Relaxed structures: Im-3m Nb(110) on Fm-3m HfN(100)

4 cells of Nb(110) on 3 of HfN(100), with [001] along [011]; the film is strained by +2.8% and −3.1% in the plane and −0.2% along its normal. The learned potential PET-MAD placed the film on the substrate, for up to three pairs of terminations. DFT then relaxed up to 6 Å on each side of the interface, with the rest of the substrate held and the rest of the film rigid, and the same atoms of each slab alone.

The interface (Hf18N18Nb20), relaxed in r2SCAN+rVV10:
56
Lattice="3.192 0 0 0 9.5759 0 0 0 38.4" pbc="T T F"
N 0.007 0 7.614
N 0.007 3.192 7.614
N 0.007 6.384 7.614
Hf 1.601 1.596 7.815
Hf 1.601 4.788 7.815
Hf 1.601 7.98 7.815
N 1.6 1.595 9.953
Hf 0.002 3.191 9.975
N 1.6 4.787 9.953
Hf 0.002 6.383 9.975
N 1.6 7.979 9.953
Hf 0.002 9.575 9.975
N 0 0 12.226
Hf 1.596 1.596 12.226
N 0 3.192 12.226
Hf 1.596 4.788 12.226
N 0 6.384 12.226
Hf 1.596 7.98 12.226
N 1.595 4.788 14.444
Hf 0.001 0 14.493
N 1.594 1.596 14.456
Hf 3.189 3.183 14.477
Hf 3.189 6.394 14.478
N 1.594 7.98 14.457
Hf 1.599 1.579 16.714
N 3.184 3.183 16.744
Hf 1.579 4.789 16.684
N 3.184 6.394 16.743
Hf 1.599 8 16.715
N 0.004 0.001 16.839
N 1.54 4.789 18.875
N 1.619 1.616 18.958
Hf 3.165 3.209 18.976
Hf 3.164 6.368 18.974
N 1.618 7.962 18.958
Hf 0.037 0.002 19.165
Nb 1.186 4.79 21.181
Nb 1.79 2.098 21.288
Nb 1.785 7.488 21.279
Nb 0.245 0.001 22.042
Nb 2.103 4.793 23.817
Nb 0.398 2.472 23.878
Nb 0.397 7.113 23.879
Nb 1.919 0.006 24.101
Nb 0.392 0.006 26.23
Nb 1.988 2.4 26.23
Nb 0.392 4.794 26.23
Nb 1.988 7.188 26.23
Nb 1.986 0.009 28.566
Nb 0.39 2.403 28.566
Nb 1.986 4.797 28.566
Nb 0.39 7.191 28.566
Nb 0.385 0.006 30.791
Nb 1.98 2.4 30.791
Nb 0.385 4.794 30.791
Nb 1.98 7.188 30.791

The strained slab of Im-3m Nb(110) alone (Nb20), relaxed in r2SCAN+rVV10:
20
Lattice="3.192 0 0 0 9.5759 0 0 0 22.4" pbc="T T F"
Nb 0.361 0.007 6.639
Nb 1.956 2.403 6.637
Nb 0.359 4.795 6.636
Nb 1.957 7.191 6.637
Nb 1.977 0.01 8.866
Nb 0.38 2.405 8.866
Nb 1.976 4.798 8.866
Nb 0.381 7.191 8.866
Nb 0.396 0.008 11.203
Nb 1.992 2.402 11.203
Nb 0.396 4.796 11.203
Nb 1.992 7.19 11.203
Nb 1.99 0.011 13.539
Nb 0.394 2.405 13.539
Nb 1.99 4.799 13.539
Nb 0.394 7.193 13.539
Nb 0.389 0.008 15.764
Nb 1.984 2.402 15.764
Nb 0.389 4.796 15.764
Nb 1.984 7.19 15.764
